Relaxed structures: GaS on MoSi2N4

In the stack, the two sheets are strained by up to about 3% to share a cell.

The stack (Ga14Mo12N48S14Si24), relaxed in r2SCAN+rVV10:
112
Lattice="9.7402 0 0 -4.8701 8.4353 0 0 0 28.9397" pbc="T T F"
N 3.247 0 6.948
N 8.117 0 6.949
N 0.812 1.406 6.948
N 5.682 1.406 6.948
N -1.623 2.812 6.948
N 3.247 2.812 6.948
N 0.812 4.218 6.948
N 5.682 4.218 6.948
N -1.623 5.623 6.948
N 3.247 5.624 6.948
N -4.058 7.029 6.948
N 0.812 7.029 6.948
Si 1.623 0 7.478
Si 6.494 0 7.477
Si -0.812 1.406 7.478
Si 4.058 1.406 7.477
Si 1.623 2.812 7.477
Si 6.494 2.812 7.477
Si -0.812 4.218 7.477
Si 4.058 4.218 7.477
Si -3.247 5.624 7.478
Si 1.623 5.624 7.477
Si -0.812 7.029 7.477
Si 4.059 7.029 7.478
N 1.623 0 9.208
N 6.494 0 9.208
N -0.811 1.406 9.208
N 4.058 1.406 9.207
N 1.623 2.812 9.207
N 6.494 2.812 9.207
N -0.812 4.218 9.208
N 4.058 4.218 9.207
N -3.247 5.624 9.208
N 1.623 5.624 9.208
N -0.812 7.029 9.208
N 4.059 7.03 9.208
Mo 0 0 10.481
Mo 4.871 -0.001 10.478
Mo 2.434 1.406 10.478
Mo 7.306 1.406 10.479
Mo 0 2.812 10.48
Mo 4.87 2.812 10.477
Mo -2.435 4.218 10.479
Mo 2.435 4.218 10.479
Mo 0 5.623 10.48
Mo 4.87 5.624 10.48
Mo -2.435 7.029 10.48
Mo 2.436 7.029 10.48
N 6.494 0 11.749
N 4.059 1.406 11.744
N 1.622 2.812 11.75
N 6.494 2.813 11.747
N 4.058 4.218 11.748
N 1.623 0 11.752
N -0.812 1.406 11.753
N -0.812 4.218 11.753
N -3.246 5.624 11.752
N 1.623 5.623 11.752
N -0.811 7.029 11.75
N 4.058 7.029 11.754
Si 6.494 0.001 13.479
Si -0.812 1.407 13.484
Si 4.059 1.405 13.472
Si 1.623 2.81 13.48
Si 6.493 2.814 13.476
Si -0.812 4.218 13.484
Si 4.057 4.217 13.478
Si -3.247 5.623 13.483
Si 1.623 5.623 13.483
Si -0.81 7.029 13.48
Si 4.058 7.029 13.486
Si -3.245 8.434 13.483
N 3.251 0.001 14.004
N 8.116 0.002 14.014
N 0.813 1.405 14.012
N 5.681 1.408 13.999
N 3.247 2.808 14
N 8.114 2.813 14.012
N 0.812 4.216 14.014
N 5.679 4.217 14.006
N -1.623 5.625 14.014
N 3.246 5.621 14.013
N -4.058 7.029 14.016
N 0.813 7.031 14.011
S 5.878 0.969 17.392
S -0.386 2.178 17.385
S 3.09 3.389 17.391
S 6.576 4.588 17.387
S 0.309 5.794 17.384
S 3.79 6.998 17.384
S -2.478 8.203 17.387
Ga 0.309 0.17 18.416
Ga 3.786 1.375 18.415
Ga 7.269 2.579 18.415
Ga 1.002 3.788 18.417
Ga 4.486 4.991 18.416
Ga -1.776 6.195 18.416
Ga 1.703 7.398 18.417
Ga 0.309 0.169 20.864
Ga 3.787 1.374 20.863
Ga 7.269 2.581 20.861
Ga 1.002 3.789 20.868
Ga 4.482 4.985 20.865
Ga -1.776 6.199 20.865
Ga 1.705 7.398 20.867
S 5.874 0.974 21.891
S -0.388 2.178 21.897
S 3.092 3.381 21.895
S 6.572 4.59 21.893
S 0.31 5.794 21.899
S 3.79 6.995 21.895
S -2.473 8.205 21.894
